Relaxed structures from a DFT study of the Σ9 (111)/(-1-15)[1-10] asymmetric tilt grain boundary in CsCl-type RhAl

They can include metastable forms and reference structures, such as a clean host or a free molecule. Learned potentials proposed many of the starting structures, and made any amorphous part.

One form of the boundary (48 Al and 48 Rh atoms), relaxed in r2SCAN:
96
Lattice="4.2123 0 0 2.1061 10.9439 -0.0025 0 0.6354 28.4504" pbc="T T T"
Rh 1.053 5.472 0
Rh 3.159 9.117 0.032
Al 1.053 0.605 0.836
Al 3.159 4.266 0.846
Al 5.265 7.898 0.932
Rh 1.053 3.044 1.643
Rh 3.159 6.692 1.73
Rh 5.265 10.326 1.711
Al 3.159 1.837 2.538
Al 1.053 5.487 2.6
Al 3.159 9.086 2.653
Rh 1.053 0.599 3.356
Rh 3.159 4.276 3.383
Rh 5.265 7.886 3.498
Al 1.053 3.07 4.161
Al 5.265 10.31 4.248
Al 3.159 6.67 4.441
Rh 3.159 1.86 5.032
Rh 1.053 5.464 5.132
Rh 3.159 9.043 5.232
Al 1.053 0.69 5.904
Al 3.159 4.515 6.351
Al 5.265 7.751 6.525
Rh 1.053 3.05 6.588
Rh 5.265 10.443 6.644
Al 3.159 1.74 7.723
Al 3.159 9.73 7.748
Rh 1.053 5.478 7.926
Rh 3.159 7.423 8.435
Al 1.053 3.073 8.934
Rh 5.265 9.418 9.148
Al 3.159 5.008 9.259
Rh 1.053 0.584 9.584
Al 5.265 7.053 9.856
Rh 3.159 2.583 10.23
Al 3.159 9.04 10.469
Rh 1.053 4.631 10.82
Al 5.265 11.085 10.98
Rh 3.159 6.616 11.352
Al 1.053 2.133 11.638
Rh 5.265 8.633 11.958
Al 3.159 4.179 12.209
Rh 3.159 10.664 12.499
Al 5.265 6.223 12.791
Rh 3.159 1.733 13.087
Al 3.159 8.23 13.358
Rh 1.053 3.765 13.643
Al 5.265 10.252 13.925
Rh 3.159 5.786 14.225
Al 1.053 1.321 14.525
Rh 5.265 7.808 14.807
Al 3.159 3.343 15.092
Rh 3.159 9.84 15.363
Al 1.053 5.35 15.659
Rh 3.159 0.909 15.952
Al 3.159 7.393 16.241
Rh 1.053 2.94 16.492
Al 5.265 9.44 16.813
Rh 3.159 4.957 17.098
Al 1.053 0.488 17.47
Rh 5.265 6.942 17.63
Al 3.159 2.533 17.981
Rh 3.159 8.99 18.221
Al 1.053 4.519 18.594
Rh 5.265 10.989 18.867
Al 3.159 6.565 19.192
Rh 1.053 2.155 19.302
Al 5.265 8.5 19.517
Rh 3.159 4.15 20.015
Rh 5.265 6.095 20.524
Al 3.159 1.843 20.703
Al 3.159 9.833 20.728
Rh 1.053 1.13 21.806
Al 1.053 3.822 21.925
Rh 5.265 8.523 21.862
Al 3.159 7.058 22.099
Al 5.265 10.883 22.546
Rh 3.159 2.53 23.219
Rh 5.265 6.108 23.319
Rh 3.159 9.713 23.419
Al 3.159 4.903 24.01
Al 1.053 1.263 24.203
Al 5.265 8.503 24.289
Rh 1.053 3.687 24.952
Rh 3.159 7.297 25.067
Rh 5.265 10.973 25.095
Al 3.159 2.487 25.798
Al 5.265 6.086 25.851
Al 3.159 9.736 25.913
Rh 1.053 1.247 26.739
Rh 3.159 4.88 26.72
Rh 5.265 8.529 26.807
Al 1.053 3.675 27.519
Al 3.159 7.307 27.604
Al 5.265 10.968 27.615
Rh 3.159 2.456 28.419

One form of the boundary (47 Al and 47 Rh atoms), relaxed in r2SCAN:
94
Lattice="4.2123 0 0 2.1061 10.9439 0.0069 -2.1061 3.3262 27.7384" pbc="T T T"
Rh 1.053 1.803 0.021
Al 3.159 7.927 0.811
Al 3.159 0.608 0.908
Al 1.053 4.234 0.853
Rh 3.159 3.016 1.739
Rh 5.265 6.704 1.681
Rh 3.159 10.346 1.7
Al 3.159 5.462 2.531
Al 5.265 9.148 2.611
Al 1.053 1.8 2.697
Rh 3.159 7.937 3.346
Rh 1.053 4.223 3.36
Rh 3.159 0.606 3.487
Al 1.053 6.745 4.268
Al 3.159 10.347 4.268
Al 3.159 2.943 4.379
Rh 3.159 5.476 4.961
Rh 5.265 9.194 5.235
Rh 1.053 1.689 5.423
Al 1.053 4.34 5.813
Al 3.159 7.756 5.793
Rh 3.159 3.426 6.833
Rh 1.053 6.574 6.79
Al 3.159 10.181 6.945
Al 3.159 1.055 7.15
Rh 3.159 7.91 8.112
Al 1.053 3.305 8.207
Al 3.159 5.404 8.435
Rh 5.265 9.844 8.392
Rh 3.159 11.851 8.877
Al 1.053 7.354 9.265
Rh 3.159 2.902 9.593
Al 3.159 9.491 9.899
Rh 1.053 4.951 10.115
Al 5.265 11.434 10.328
Rh 3.159 6.934 10.765
Al 1.053 2.503 10.97
Rh 1.053 8.998 11.295
Al 3.159 4.521 11.534
Rh 3.159 11.039 11.852
Al 1.053 6.543 12.141
Rh 3.159 2.086 12.435
Al 3.159 8.569 12.711
Rh 1.053 4.103 13.019
Al 1.053 10.599 13.286
Rh 3.159 6.122 13.592
Al 1.053 1.672 13.868
Rh 1.053 8.166 14.144
Al 3.159 3.688 14.451
Rh 3.159 10.184 14.718
Al 1.053 5.719 15.025
Rh 1.053 12.201 15.301
Al 3.159 7.745 15.595
Rh 1.053 3.248 15.885
Al 1.053 9.766 16.203
Rh 3.159 5.289 16.441
Al 3.159 11.784 16.766
Rh 1.053 7.354 16.971
Al -1.053 2.854 17.408
Rh 3.159 9.336 17.621
Al 1.053 4.796 17.837
Rh 1.053 11.385 18.143
Al 3.159 6.933 18.471
Rh 1.053 2.437 18.859
Rh -1.053 4.443 19.345
Al 1.053 8.884 19.301
Al 3.159 10.982 19.529
Rh 1.053 6.378 19.624
Al 1.053 13.232 20.587
Al 1.053 4.107 20.791
Rh 3.159 7.713 20.946
Rh 1.053 10.861 20.903
Al 1.053 6.532 21.943
Al 3.159 9.947 21.923
Rh 3.159 12.599 22.313
Rh -1.053 5.094 22.501
Rh 1.053 8.811 22.775
Al 1.053 11.345 23.357
Al 1.053 3.941 23.468
Al 3.159 7.543 23.468
Rh 1.053 13.681 24.249
Rh 1.053 6.351 24.39
Rh 3.159 10.064 24.376
Al 3.159 12.487 25.039
Al -1.053 5.139 25.125
Al 1.053 8.825 25.205
Rh 1.053 3.942 26.036
Rh 1.053 11.272 25.998
Rh -1.053 7.583 26.055
Al 1.053 13.68 26.828
Al 1.053 6.36 26.925
Al 3.159 10.053 26.883
Rh 1.053 8.798 27.738
Rh 3.159 12.485 27.715

One form of the boundary (44 Al and 44 Rh atoms), relaxed in r2SCAN:
88
Lattice="4.2123 0 0 2.1061 10.9439 0.004 -2.1061 0.8562 26.0144" pbc="T T T"
Rh 3.159 5.472 0
Rh 5.265 9.119 0.04
Al 3.159 0.604 0.822
Al 1.053 4.258 0.825
Al 3.159 7.908 0.923
Rh 3.159 3.051 1.664
Rh 5.265 6.696 1.719
Rh 3.159 10.317 1.736
Al 1.053 1.815 2.507
Al 3.159 5.494 2.626
Al 5.265 9.101 2.707
Rh 3.159 0.581 3.344
Rh 1.053 4.285 3.348
Rh 3.159 7.9 3.495
Al 3.159 3.09 4.259
Al 1.053 6.696 4.284
Al 3.159 10.241 4.37
Rh 1.053 1.825 4.947
Rh 3.159 5.538 5.244
Rh 5.265 8.989 5.417
Al 3.159 0.689 5.8
Al 1.053 4.097 5.796
Rh 3.159 2.917 6.791
Rh 3.159 10.719 6.821
Al 1.053 6.524 6.953
Al 3.159 8.357 7.198
Rh 1.053 4.247 8.116
Al 5.265 10.568 8.187
Al 1.053 1.738 8.437
Rh 3.159 6.178 8.395
Rh 1.053 8.177 8.885
Al 3.159 3.686 9.268
Rh 3.159 10.174 9.577
Al 1.053 5.817 9.911
Rh 3.159 1.278 10.095
Al 3.159 7.762 10.341
Rh 1.053 3.26 10.769
Al 1.053 9.779 10.97
Rh 3.159 5.32 11.303
Al 1.053 0.846 11.534
Rh 1.053 7.363 11.86
Al 3.159 2.851 12.136
Rh 3.159 9.364 12.414
Al 1.053 4.883 12.726
Rh 3.159 0.433 13.007
Al 3.159 6.926 13.288
Rh 1.053 2.445 13.6
Al 1.053 8.958 13.878
Rh 3.159 4.447 14.154
Al 3.159 10.963 14.48
Rh 1.053 6.489 14.711
Al 3.159 2.03 15.044
Rh 3.159 8.55 15.245
Al 1.053 4.048 15.673
Rh 1.053 10.531 15.919
Al 3.159 5.993 16.103
Rh 1.053 1.636 16.438
Al 1.053 8.123 16.746
Rh 3.159 3.633 17.129
Rh 1.053 5.631 17.619
Al 3.159 10.072 17.577
Al -1.053 1.242 17.827
Rh 3.159 7.562 17.898
Al 1.053 3.453 18.816
Al 3.159 5.285 19.061
Rh 1.053 1.091 19.193
Rh 1.053 8.893 19.224
Al 3.159 7.713 20.218
Al 1.053 11.121 20.214
Rh -1.053 2.821 20.597
Rh 1.053 6.272 20.77
Rh 3.159 9.985 21.067
Al 1.053 1.569 21.644
Al 3.159 5.114 21.73
Al 1.053 8.719 21.755
Rh 1.053 3.91 22.519
Rh 3.159 7.524 22.666
Rh 1.053 11.229 22.67
Al -1.053 2.709 23.307
Al 1.053 6.316 23.388
Al 3.159 9.995 23.507
Rh 1.053 1.493 24.279
Rh -1.053 5.113 24.295
Rh 1.053 8.759 24.35
Al 1.053 3.902 25.091
Al 3.159 7.552 25.189
Al 1.053 11.205 25.192
Rh -1.053 2.691 25.975

One form of the boundary (102 Al and 102 Rh atoms), relaxed in r2SCAN:
204
Lattice="8.4246 0 0.0001 2.1061 10.9439 -0.0047 -2.1106 -1.8902 30.3092" pbc="T T T"
Al 3.159 1.839 0.013
Al 7.371 1.839 0.006
Al 1.053 5.472 0
Al 5.265 5.472 0
Al 3.16 9.092 -0.006
Rh 1.053 0.609 0.843
Rh 5.265 0.61 0.844
Rh 5.265 7.891 0.84
Rh 9.478 7.892 0.839
Rh 3.16 4.267 0.865
Rh 7.371 4.269 0.866
Al 1.054 3.056 1.74
Al 5.264 3.054 1.745
Al 3.159 6.68 1.742
Al 7.372 6.677 1.731
Al 5.264 10.332 1.708
Al 9.478 10.332 1.708
Rh 3.159 9.096 2.546
Rh 7.371 9.098 2.535
Rh 3.16 1.846 2.562
Rh 7.371 1.845 2.558
Rh 1.063 5.479 2.585
Rh 5.256 5.473 2.591
Al 1.053 0.615 3.358
Al 5.265 0.612 3.372
Al 5.265 7.9 3.423
Al 9.478 7.9 3.424
Al 3.161 4.262 3.491
Al 7.37 4.257 3.479
Rh 5.263 10.328 4.191
Rh 9.48 10.329 4.19
Rh 5.265 3.035 4.31
Rh 1.054 3.054 4.292
Rh 3.16 6.701 4.333
Rh 7.371 6.68 4.285
Al 7.372 9.107 5.144
Al 3.159 9.102 5.234
Al 3.158 1.847 5.271
Al 7.373 1.845 5.269
Al 1.051 5.494 5.28
Al 5.268 5.489 5.285
Rh 5.264 0.548 5.797
Rh 1.053 0.552 5.762
Rh 5.275 7.938 5.948
Rh 9.469 7.94 5.948
Rh 3.163 4.294 6.008
Rh 7.368 4.295 5.992
Al 5.257 10.453 6.919
Al 9.484 10.456 6.92
Al 5.268 3.147 7.008
Al 1.049 3.193 6.988
Al 3.156 6.602 7.048
Al 7.374 6.565 7.046
Rh 7.37 9.159 7.66
Rh 1.05 0.988 8.255
Rh 5.266 1.011 8.284
Al 1.026 7.733 8.361
Al 5.29 7.733 8.36
Rh 3.148 3.076 8.563
Rh 7.379 3.094 8.564
Rh 1.068 5.182 8.919
Rh 5.242 5.18 8.918
Al 3.157 9.637 8.973
Al 3.173 0.708 9.5
Al 7.356 0.714 9.5
Rh 3.157 7.219 9.612
Rh 7.369 7.193 9.686
Al 1.051 2.782 9.967
Al 5.264 2.782 9.973
Rh 5.28 9.235 10.316
Rh 9.458 9.238 10.316
Al 3.154 4.761 10.375
Al 7.371 4.776 10.364
Rh 1.051 0.294 10.983
Rh 5.264 0.286 10.967
Al 1.054 6.728 11.044
Al 5.26 6.727 11.044
Rh 3.15 2.344 11.462
Rh 7.376 2.35 11.458
Al 3.157 8.786 11.69
Al 7.369 8.792 11.673
Rh 1.054 4.353 11.979
Rh 5.26 4.35 11.972
Al 3.164 -0.111 12.321
Al 7.363 -0.108 12.32
Rh 7.368 6.349 12.537
Rh 3.158 6.355 12.533
Al 1.051 1.927 12.883
Al 5.263 1.906 12.853
Rh 1.05 8.367 13.146
Rh 5.264 8.367 13.146
Al 3.158 3.941 13.408
Al 7.368 3.94 13.403
Rh 1.051 -0.539 13.751
Rh 5.264 -0.549 13.756
Al 1.051 5.942 13.977
Al 5.263 5.942 13.976
Rh 3.162 1.504 14.315
Rh 7.365 1.506 14.314
Al 3.157 7.959 14.557
Al 7.369 7.955 14.555
Rh 1.052 3.518 14.886
Rh 5.263 3.516 14.875
Al 1.051 9.992 15.149
Al 5.263 9.992 15.149
Rh 3.158 5.525 15.433
Rh 7.369 5.522 15.423
Al 1.051 1.085 15.754
Al 5.263 1.081 15.752
Rh 1.055 7.535 15.995
Rh 5.259 7.536 15.994
Al 3.158 3.099 16.332
Al 7.369 3.098 16.332
Rh 3.157 9.589 16.552
Rh 7.37 9.579 16.558
Al 1.052 5.1 16.906
Al 5.262 5.099 16.9
Rh 3.157 0.674 17.162
Rh 7.37 0.674 17.162
Al 7.369 7.113 17.425
Al 3.157 7.135 17.455
Rh 1.052 2.692 17.772
Rh 5.263 2.685 17.775
Al 1.058 9.149 17.988
Al 5.256 9.151 17.988
Rh 3.16 4.691 18.336
Rh 7.367 4.688 18.329
Al 1.051 0.249 18.635
Al 5.264 0.255 18.619
Rh 5.27 6.697 18.847
Rh 1.044 6.69 18.85
Al 3.16 2.313 19.264
Al 7.367 2.312 19.264
Rh 7.369 8.746 19.325
Rh 3.157 8.754 19.341
Al 1.049 4.265 19.945
Al 5.266 4.279 19.934
Rh -1.038 -0.198 19.993
Rh 3.14 -0.195 19.993
Al 3.157 6.259 20.335
Al 7.369 6.259 20.341
Rh 1.051 1.848 20.622
Rh 5.263 1.822 20.697
Al 1.065 8.327 20.808
Al 5.248 8.333 20.808
Al 5.264 -0.596 21.335
Rh 3.178 3.86 21.39
Rh 7.352 3.858 21.389
Rh 1.042 5.946 21.744
Rh 5.272 5.965 21.745
Al 3.131 1.308 21.949
Al 7.395 1.308 21.947
Rh 3.155 8.03 22.025
Rh 7.37 8.053 22.054
Rh 1.05 -0.118 22.648
Al 5.265 2.439 23.26
Al 1.046 2.476 23.263
Al 7.371 5.848 23.32
Al 3.153 5.893 23.3
Al -1.064 -1.416 23.388
Al 3.164 -1.413 23.39
Rh 1.052 4.746 24.316
Rh 5.257 4.746 24.3
Rh -1.049 1.1 24.36
Rh 3.146 1.103 24.36
Rh 3.156 8.493 24.511
Rh 7.367 8.489 24.546
Al 7.369 3.547 25.028
Al 3.153 3.551 25.024
Al 1.048 7.196 25.04
Al 5.263 7.194 25.037
Al 5.261 -0.061 25.075
Al 1.049 -0.067 25.164
Rh 5.26 2.34 25.975
Rh 1.049 2.361 26.024
Rh 3.156 6.006 25.999
Rh 7.367 5.987 26.016
Rh -1.059 -1.288 26.118
Rh 3.157 -1.287 26.118
Al 1.051 4.784 26.83
Al 5.259 4.778 26.817
Al -1.058 1.14 26.884
Al 3.156 1.141 26.885
Al 3.155 8.429 26.937
Al 7.367 8.426 26.95
Rh 3.164 3.568 27.718
Rh 7.358 3.562 27.723
Rh 5.261 7.195 27.746
Rh 1.049 -0.058 27.773
Rh 5.261 -0.056 27.763
Rh 1.049 7.196 27.75
Al -1.058 -1.291 28.6
Al 3.156 -1.292 28.601
Al 1.049 2.364 28.578
Al 5.261 2.36 28.566
Al 3.156 5.987 28.563
Al 7.366 5.985 28.569
Rh 1.05 4.772 29.442
Rh 5.26 4.773 29.443
Rh -1.058 1.149 29.469
Rh 3.156 1.15 29.469
Rh 3.155 8.431 29.464
Rh 7.368 8.432 29.465
Al 5.261 7.202 30.296

One form of the boundary (49 Al and 49 Rh atoms), relaxed in r2SCAN:
98
Lattice="4.2123 0 0 2.1061 10.9439 0.0018 2.1061 3.2116 28.968" pbc="T T T"
Rh 2.106 0 0
Rh 2.106 7.3 0.011
Al 4.212 6.088 0.843
Al 2.106 2.419 0.86
Al 2.106 9.733 0.854
Rh 4.212 1.203 1.722
Rh 2.106 4.863 1.708
Rh 4.212 8.525 1.708
Al 4.212 3.636 2.532
Al 2.106 7.311 2.605
Al 4.212 10.942 2.622
Rh 2.106 2.425 3.415
Rh 4.212 6.1 3.372
Rh 2.106 9.717 3.424
Al 2.106 4.874 4.328
Al 4.212 1.192 4.427
Al 4.212 8.505 4.354
Rh 4.212 3.67 5.018
Rh 2.106 7.286 5.154
Rh 4.212 10.939 5.159
Al 4.212 6.043 5.887
Al 2.106 2.348 5.952
Al 6.318 9.655 5.952
Rh 2.106 4.819 6.903
Rh 4.212 8.595 6.985
Al 4.212 2.979 7.321
Rh 6.318 11.336 7.698
Al 4.212 6.566 8.356
Rh 2.106 2.328 8.51
Al 6.318 8.695 8.58
Al 4.212 10.743 9.01
Rh 4.212 4.312 9.243
Rh 2.106 6.286 9.691
Al 4.212 1.804 9.889
Rh 4.212 8.356 10.096
Al 2.106 3.869 10.494
Rh 6.318 10.335 10.646
Al 4.212 5.919 11.125
Rh 2.106 1.403 11.315
Al 6.318 7.921 11.559
Rh 4.212 3.43 11.974
Al 4.212 9.941 12.098
Rh 2.106 5.466 12.552
Al 6.318 11.94 12.73
Rh 4.212 7.515 13.043
Al 2.106 3.018 13.35
Rh 6.318 9.524 13.565
Al 4.212 5.042 13.949
Rh 4.212 11.54 14.168
Al 2.106 7.08 14.484
Rh 4.212 2.621 14.799
Al 4.212 9.118 15.019
Rh 2.106 4.637 15.402
Al 6.318 11.143 15.618
Rh 4.212 6.645 15.925
Al 2.106 2.221 16.238
Rh 6.318 8.694 16.415
Al 4.212 4.219 16.869
Rh 4.212 10.731 16.993
Al 2.106 6.239 17.408
Rh 6.318 12.757 17.652
Al 4.212 8.242 17.842
Rh 2.106 3.825 18.322
Al 6.318 10.291 18.473
Rh 4.212 5.804 18.871
Al 4.212 12.357 19.079
Rh 6.318 7.875 19.277
Rh 4.212 9.849 19.725
Al 4.212 3.417 19.957
Al 2.106 5.465 20.387
Rh 6.318 11.832 20.457
Al 4.212 7.594 20.612
Rh 2.106 2.825 21.27
Al 4.212 11.181 21.646
Rh 4.212 5.565 21.982
Rh 6.318 9.341 22.065
Al 2.106 4.505 23.016
Al 6.318 11.812 23.015
Al 4.212 8.117 23.081
Rh 4.212 3.221 23.808
Rh 6.318 6.875 23.813
Rh 4.212 10.491 23.949
Al 4.212 12.968 24.541
Al 4.212 5.655 24.613
Al 6.318 9.286 24.639
Rh 6.318 4.444 25.544
Rh 4.212 8.06 25.595
Rh 6.318 11.736 25.552
Al 4.212 3.218 26.345
Al 6.318 6.85 26.362
Al 4.212 10.524 26.436
Rh 4.212 12.957 27.245
Rh 4.212 5.635 27.259
Rh 6.318 9.297 27.259
Al 6.318 4.427 28.114
Al 4.212 8.073 28.125
Al 6.318 11.741 28.108
Rh 6.318 6.86 28.956
